Relaxed crystal structures

Na2ThMoO6 (Cmc21), relaxed in r2SCAN:
{"group": "Cmc2_1", "cell": {"a": 9.06, "b": 11.545, "c": 5.731}, "sites": [["Na", "8b", 0.3007, 0.099, 0.75], ["Th", "4a", 0, 0.094, 0.2711], ["Mo", "4a", 0, 0.3148, 0.7281], ["O", "8b", 0.1461, 0.0081, 0.0114], ["O", "8b", 0.1521, 0.2542, 0.5762], ["O", "4a", 0, 0.2825, 1.0358], ["O", "4a", 0, 0.4642, 0.6874]]}

Na2HfMoO6 (P21/c), relaxed in r2SCAN:
{"group": "P2_1/c", "cell": {"a": 5.454, "b": 5.542, "c": 9.493, "beta": 124.96}, "sites": [["Na", "4e", 0.257, 0.0327, 0.7498], ["Hf", "2a", 0, 0, 0], ["Mo", "2d", 0.5, 0, 0.5], ["O", "4e", 0.1848, 0.0171, 0.2603], ["O", "4e", 0.258, 0.7008, 0.0382], ["O", "4e", 0.3412, 0.2203, 0.0397]]}

Na2ThMoO6 (Pna21), relaxed in r2SCAN:
{"group": "Pna2_1", "cell": {"a": 11.614, "b": 8.974, "c": 5.854}, "sites": [["Na", "4a", 0.0864, 0.2881, 0.75], ["Na", "4a", 0.1087, 0.6861, 0.7497], ["Th", "4a", 0.0894, 0.0219, 0.2493], ["Mo", "4a", 0.3203, 0.9631, 0.7569], ["O", "4a", -0.0205, 0.1455, -0.0028], ["O", "4a", 0.0222, 0.8525, -0.0051], ["O", "4a", 0.2367, 0.0878, 0.589], ["O", "4a", 0.2978, 0.7799, 0.653], ["O", "4a", 0.2866, 0.9729, 0.0565], ["O", "4a", 0.4655, 0.0038, 0.7204]]}

Ra2MgMoO6 (Fm-3m), relaxed in r2SCAN:
{"group": "Fm-3m", "cell": {"a": 8.225}, "sites": [["Ra", "8c", 0.25, 0.25, 0.25], ["Mg", "4b", 0.5, 0.5, 0.5], ["Mo", "4a", 0, 0, 0], ["O", "24e", 0.2359, 0, 0]]}

CaMg2MoO6 (R3), relaxed in r2SCAN:
{"group": "R3", "cell": {"a": 5.341, "c": 13.503}, "sites": [["Ca", "3a", 0, 0, 0.29], ["Mg", "3a", 0, 0, 0.5248], ["Mg", "3a", 0, 0, 0.8156], ["Mo", "3a", 0, 0, 1.0246], ["O", "9b", 0.0332, 0.3198, 0.095], ["O", "9b", 0.3032, 0.2405, 0.9296]]}
